Relaxed structures from a DFT study of the asymmetric 12.7° tilt grain boundary about [110], (-6 6 7)/(-7 7 5) in bcc Mo

They can include metastable forms and reference structures, such as a clean host or a free molecule. Learned potentials proposed many of the starting structures, and made any amorphous part.

A form of the boundary (Mo339), relaxed in r2SCAN:
339
Lattice="4.4559 0 0.0014 2.2279 24.6081 -0.0009 2.2151 -1.5428 48.6533" pbc="T T T"
Mo 4.456 19.423 0.045
Mo 4.456 9.064 0.221
Mo 2.228 23.291 0.346
Mo 2.228 12.911 0.504
Mo 2.228 2.534 0.665
Mo 4.456 16.759 0.772
Mo 4.456 6.412 0.945
Mo 2.228 20.646 1.042
Mo 2.228 10.281 1.224
Mo 4.456 24.511 1.364
Mo 4.456 14.114 1.503
Mo 4.455 3.751 1.668
Mo 2.228 17.983 1.759
Mo 2.228 7.638 1.94
Mo 4.455 21.875 2.046
Mo 4.455 11.491 2.233
Mo 4.456 1.109 2.376
Mo 2.227 15.325 2.502
Mo 2.228 4.972 2.661
Mo 4.456 19.211 2.741
Mo 4.455 8.866 2.939
Mo 6.683 23.097 3.065
Mo 2.227 12.696 3.244
Mo 2.227 2.321 3.393
Mo 4.455 16.531 3.479
Mo 4.455 6.2 3.645
Mo 2.227 20.451 3.726
Mo 2.227 10.088 3.956
Mo 4.455 24.308 4.093
Mo 4.455 13.892 4.248
Mo 4.455 3.522 4.382
Mo 2.227 17.763 4.454
Mo 2.227 7.443 4.628
Mo 4.455 21.688 4.73
Mo 4.455 11.292 4.985
Mo 4.455 0.895 5.134
Mo 2.227 15.096 5.235
Mo 2.227 4.749 5.367
Mo 4.455 18.987 5.4
Mo 4.454 8.684 5.627
Mo 6.682 22.921 5.805
Mo 2.227 12.487 6.032
Mo 2.227 2.087 6.148
Mo 4.455 16.298 6.191
Mo 4.455 5.971 6.307
Mo 2.227 20.247 6.362
Mo 2.226 9.926 6.724
Mo 4.454 24.114 6.896
Mo 4.455 13.678 7.035
Mo 4.455 3.292 7.119
Mo 2.226 17.537 7.127
Mo 2.227 7.239 7.26
Mo 4.454 21.473 7.32
Mo 4.455 11.115 7.828
Mo 4.455 0.678 7.971
Mo 2.227 14.897 8.004
Mo 4.454 18.768 8.022
Mo 2.227 4.535 8.05
Mo 4.454 8.462 8.197
Mo 6.682 22.777 8.642
Mo 4.454 5.78 8.941
Mo 2.228 12.316 8.903
Mo 4.455 16.139 8.912
Mo 6.682 20.031 8.919
Mo 2.227 1.899 8.96
Mo 2.226 9.837 9.615
Mo 2.226 7.058 9.82
Mo 2.227 17.41 9.8
Mo 4.454 21.3 9.793
Mo 4.455 3.176 9.868
Mo 4.455 13.553 9.884
Mo 4.455 23.946 9.883
Mo 4.454 18.694 10.642
Mo 2.227 4.477 10.738
Mo 4.453 8.371 10.665
Mo 2.228 14.865 10.788
Mo 4.455 0.616 10.889
Mo 4.456 11.037 10.88
Mo 6.681 20.039 11.445
Mo 4.455 5.792 11.571
Mo 4.454 16.184 11.646
Mo 2.227 1.968 11.782
Mo 2.227 12.328 11.844
Mo 4.456 21.375 12.181
Mo 6.683 22.882 12.278
Mo 2.226 7.17 12.354
Mo 2.226 17.543 12.475
Mo 4.455 3.314 12.619
Mo 4.454 13.703 12.724
Mo 2.228 -0.415 13.024
Mo 4.457 8.531 13.07
Mo 2.228 10.02 13.282
Mo 4.454 18.897 13.276
Mo 2.227 4.699 13.43
Mo 2.227 15.072 13.56
Mo 4.455 0.931 13.814
Mo 4.456 11.354 13.999
Mo 6.683 20.35 13.989
Mo 4.454 6.073 14.215
Mo 4.455 16.468 14.366
Mo 2.227 2.293 14.597
Mo 4.456 21.794 14.621
Mo 2.227 12.714 14.776
Mo 2.228 7.527 14.913
Mo 6.682 17.876 15.148
Mo 6.684 23.194 15.167
Mo 4.455 3.684 15.369
Mo 4.456 8.973 15.541
Mo 4.455 14.081 15.553
Mo 2.227 -0.044 15.877
Mo 4.455 19.3 15.885
Mo 2.226 5.091 16.123
Mo 2.228 10.371 16.128
Mo 2.227 15.475 16.327
Mo 4.455 1.326 16.619
Mo 6.684 20.739 16.567
Mo 4.456 6.51 16.843
Mo 4.455 11.746 16.841
Mo 4.454 16.88 17.081
Mo 4.456 22.158 17.23
Mo 2.227 2.709 17.356
Mo 2.228 7.943 17.518
Mo 2.227 13.12 17.58
Mo 6.683 18.299 17.817
Mo 6.683 23.552 17.91
Mo 4.455 4.111 18.085
Mo 4.456 9.355 18.19
Mo 4.455 14.504 18.323
Mo 4.456 19.717 18.529
Mo 2.227 0.333 18.628
Mo 2.228 5.522 18.801
Mo 2.228 10.747 18.879
Mo 6.683 15.902 19.057
Mo 6.684 21.134 19.221
Mo 4.456 1.722 19.349
Mo 4.456 6.935 19.502
Mo 4.456 12.136 19.598
Mo 4.456 17.306 19.783
Mo 4.456 22.541 19.914
Mo 2.228 3.123 20.068
Mo 2.228 8.343 20.195
Mo 2.228 13.522 20.325
Mo 6.683 18.716 20.497
Mo 6.684 23.939 20.626
Mo 4.456 4.527 20.781
Mo 4.457 9.743 20.893
Mo 4.456 14.918 21.049
Mo 4.456 20.125 21.204
Mo 2.229 0.728 21.341
Mo 2.228 5.934 21.488
Mo 2.228 11.137 21.607
Mo 6.684 16.316 21.77
Mo 6.685 21.532 21.91
Mo 4.456 2.128 22.056
Mo 4.457 7.339 22.19
Mo 4.456 12.529 22.326
Mo 4.456 17.721 22.482
Mo 4.456 22.934 22.62
Mo 2.229 3.531 22.767
Mo 2.229 8.741 22.897
Mo 6.685 13.924 23.045
Mo 6.685 19.126 23.19
Mo 4.457 -0.274 23.331
Mo 4.457 4.936 23.476
Mo 4.457 10.137 23.611
Mo 4.457 15.321 23.76
Mo 4.457 20.531 23.899
Mo 2.229 1.128 24.043
Mo 2.23 6.339 24.182
Mo 2.229 11.531 24.326
Mo 6.685 16.723 24.47
Mo 6.685 21.934 24.609
Mo 4.457 2.531 24.754
Mo 4.458 7.741 24.892
Mo 4.457 12.926 25.042
Mo 4.458 18.126 25.177
Mo 4.457 23.336 25.322
Mo 2.229 3.936 25.462
Mo 2.23 9.138 25.607
Mo 6.685 14.321 25.756
Mo 6.685 19.531 25.886
Mo 4.458 0.128 26.032
Mo 4.458 5.341 26.17
Mo 4.458 10.533 26.326
Mo 4.457 15.723 26.462
Mo 4.458 20.934 26.596
Mo 2.23 1.53 26.742
Mo 2.23 6.746 26.883
Mo 6.686 11.925 27.046
Mo 6.686 17.128 27.165
Mo 6.686 22.334 27.311
Mo 4.458 2.937 27.448
Mo 4.458 8.144 27.603
Mo 4.458 13.319 27.759
Mo 4.458 18.536 27.871
Mo 2.23 -0.877 28.027
Mo 2.231 4.346 28.155
Mo 6.686 9.541 28.328
Mo 6.686 14.719 28.458
Mo 6.687 19.939 28.585
Mo 4.459 0.522 28.738
Mo 4.459 5.757 28.869
Mo 4.459 10.927 29.054
Mo 4.458 16.127 29.15
Mo 4.459 21.34 29.303
Mo 2.231 1.928 29.432
Mo 2.231 7.16 29.596
Mo 6.687 12.315 29.773
Mo 6.686 17.54 29.851
Mo 6.687 22.729 30.024
Mo 4.458 3.345 30.124
Mo 4.459 8.558 30.33
Mo 4.458 13.707 30.463
Mo 4.459 18.951 30.567
Mo 2.231 -0.49 30.743
Mo 2.231 4.764 30.836
Mo 6.687 9.942 31.073
Mo 6.686 15.119 31.135
Mo 6.687 20.353 31.297
Mo 4.458 0.904 31.423
Mo 4.46 6.182 31.571
Mo 4.46 11.316 31.812
Mo 4.459 16.552 31.81
Mo 4.459 21.737 32.033
Mo 2.23 2.323 32.086
Mo 6.687 7.587 32.325
Mo 6.686 12.691 32.525
Mo 6.688 17.971 32.529
Mo 4.459 3.763 32.767
Mo 6.687 23.106 32.775
Mo 4.459 8.981 33.099
Mo 4.458 14.09 33.111
Mo 4.46 19.378 33.284
Mo 2.231 -0.132 33.486
Mo 2.232 5.186 33.505
Mo 6.686 15.536 33.739
Mo 6.688 10.348 33.877
Mo 4.458 1.268 34.032
Mo 6.688 20.769 34.055
Mo 4.46 6.594 34.286
Mo 4.46 16.989 34.438
Mo 2.231 2.712 34.664
Mo 4.458 11.709 34.654
Mo 4.46 22.131 34.838
Mo 6.687 7.99 35.093
Mo 6.687 18.363 35.222
Mo 4.46 4.165 35.377
Mo 6.686 13.042 35.371
Mo 4.459 -1.131 35.63
Mo 4.458 14.531 35.582
Mo 4.46 9.359 35.928
Mo 4.459 19.748 36.033
Mo 6.688 5.519 36.178
Mo 6.689 15.892 36.299
Mo 2.231 0.18 36.374
Mo 4.459 1.687 36.472
Mo 6.687 10.734 36.808
Mo 6.688 21.094 36.871
Mo 4.46 6.878 37.006
Mo 4.46 17.27 37.081
Mo 2.233 3.023 37.207
Mo 4.458 12.025 37.773
Mo 4.459 22.446 37.764
Mo 6.687 8.197 37.865
Mo 6.687 18.585 37.914
Mo 4.46 4.368 38.01
Mo 4.461 14.691 37.988
Mo 4.459 -0.883 38.769
Mo 4.459 9.509 38.769
Mo 6.688 16.004 38.832
Mo 4.459 19.886 38.785
Mo 4.461 1.762 38.86
Mo 6.688 5.652 38.852
Mo 6.688 13.225 39.038
Mo 2.232 3.032 39.733
Mo 4.459 6.923 39.741
Mo 6.686 10.747 39.75
Mo 4.46 17.282 39.712
Mo 6.687 21.163 39.692
Mo 2.232 0.285 40.011
Mo 4.46 14.6 40.455
Mo 4.46 4.294 40.631
Mo 6.688 8.165 40.648
Mo 6.688 18.527 40.602
Mo 4.459 22.384 40.681
Mo 4.46 11.947 40.824
Mo 4.46 1.59 41.332
Mo 6.688 15.823 41.392
Mo 6.688 5.525 41.525
Mo 4.459 19.77 41.533
Mo 4.46 9.385 41.618
Mo 4.46 -1.052 41.757
Mo 6.688 13.136 41.928
Mo 6.688 2.815 42.291
Mo 4.46 17.091 42.345
Mo 4.459 6.764 42.461
Mo 6.687 20.975 42.505
Mo 6.688 10.576 42.62
Mo 2.232 0.142 42.848
Mo 4.46 14.378 43.026
Mo 4.46 4.075 43.253
Mo 6.687 18.314 43.286
Mo 6.688 7.967 43.418
Mo 4.459 22.167 43.518
Mo 4.459 11.77 43.668
Mo 4.459 1.374 43.922
Mo 6.687 15.619 44.025
Mo 6.687 5.299 44.198
Mo 4.459 19.541 44.271
Mo 4.46 9.171 44.405
Mo 4.459 -1.246 44.559
Mo 6.687 12.974 44.697
Mo 6.687 2.611 44.927
Mo 4.459 16.862 45.008
Mo 4.459 6.531 45.174
Mo 6.687 20.742 45.26
Mo 6.687 10.366 45.409
Mo 2.231 -0.035 45.588
Mo 4.459 14.197 45.714
Mo 4.459 3.852 45.912
Mo 6.687 18.09 45.992
Mo 6.687 7.737 46.15
Mo 4.459 21.953 46.276
Mo 4.459 11.571 46.42
Mo 4.459 1.187 46.607
Mo 6.687 15.424 46.712
Mo 6.687 5.079 46.894
Mo 4.459 19.312 46.984
Mo 4.459 8.949 47.15
Mo 4.458 -1.449 47.289
Mo 6.687 12.781 47.428
Mo 6.686 2.416 47.61
Mo 4.458 16.65 47.708
Mo 4.459 6.303 47.881
Mo 6.686 20.529 47.987
Mo 6.686 10.152 48.148
Mo 6.687 -0.229 48.306
Mo 4.459 13.998 48.432
Mo 4.458 3.64 48.607
